Relaxed crystal structures

Sm2OSeF2 (P63/m), relaxed in r2SCAN:
{"group": "P6_3/m", "cell": {"a": 13.618, "c": 3.823}, "sites": [["Sm", "6h", 0.0552, 0.2888, 0.25], ["Sm", "6h", 0.1183, 0.6035, 0.25], ["O", "6h", 0.427, 0.0147, 0.25], ["Se", "6h", 0.4865, 0.2812, 0.25], ["F", "6h", 0.0669, 0.7522, 0.25], ["F", "6h", 0.2088, 0.1072, 0.25]]}

SmSF (P4/nmm), relaxed in r2SCAN:
{"group": "P4/nmm", "origin": 2, "cell": {"a": 3.875, "c": 6.882}, "sites": [["Sm", "2c", 0.25, 0.25, 0.2274], ["S", "2c", 0.25, 0.25, 0.6474], ["F", "2a", 0.75, 0.25, 0]]}

Sm2O2(SO4) (C2/c), relaxed in r2SCAN:
{"group": "C2/c", "cell": {"a": 13.76, "b": 4.205, "c": 8.151, "beta": 107.56}, "sites": [["Sm", "8f", 0.1693, 0.4917, 0.0841], ["S", "4e", 0, 0.056, 0.25], ["O", "8f", 0.246, 0.9841, 0.123], ["O", "8f", 0.9992, 0.265, 0.1022], ["O", "8f", 0.0926, 0.859, 0.2958]]}

SmOF (R-3m), relaxed in r2SCAN:
{"group": "R-3m", "cell": {"a": 3.899, "c": 19.399}, "sites": [["Sm", "6c", 0, 0, 0.2419], ["O", "6c", 0, 0, 0.1215], ["F", "6c", 0, 0, 0.3697]]}

Sm2OSF2 (P63/m), relaxed in r2SCAN:
{"group": "P6_3/m", "cell": {"a": 13.445, "c": 3.759}, "sites": [["Sm", "6h", 0.0581, 0.2923, 0.25], ["Sm", "6h", 0.1235, 0.6038, 0.25], ["O", "6h", 0.4286, 0.0154, 0.25], ["S", "6h", 0.4866, 0.2811, 0.25], ["F", "6h", 0.0675, 0.7503, 0.25], ["F", "6h", 0.2091, 0.1071, 0.25]]}

Sm4PdO7 (C2/m), relaxed in r2SCAN:
{"group": "C2/m", "cell": {"a": 12.921, "b": 3.969, "c": 9.108, "beta": 133.58}, "sites": [["Sm", "4i", 0.7475, 0, 0.1574], ["Sm", "4i", 0.5865, 0, 0.3947], ["Pd", "2a", 0, 0, 0], ["O", "4i", 0.9094, 0, 0.1126], ["O", "4i", 0.3664, 0, 0.3042], ["O", "4i", 0.7961, 0, 0.4454], ["O", "2b", 0, 0.5, 0]]}

Sm2OTeF2 (P63/m), relaxed in r2SCAN:
{"group": "P6_3/m", "cell": {"a": 13.965, "c": 3.942}, "sites": [["Sm", "6h", 0.0501, 0.2824, 0.25], ["Sm", "6h", 0.1076, 0.603, 0.25], ["O", "6h", 0.424, 0.0138, 0.25], ["Te", "6h", 0.4866, 0.2819, 0.25], ["F", "6h", 0.065, 0.7557, 0.25], ["F", "6h", 0.2076, 0.1067, 0.25]]}

BaSm2PdO5 (P4/mbm), relaxed in r2SCAN:
{"group": "P4/mbm", "cell": {"a": 6.666, "c": 5.894}, "sites": [["Ba", "2a", 0, 0, 0], ["Sm", "4h", 0.1727, 0.6727, 0.5], ["Pd", "2d", 0, 0.5, 0], ["O", "2b", 0, 0, 0.5], ["O", "8k", 0.3592, 0.8592, 0.2533]]}
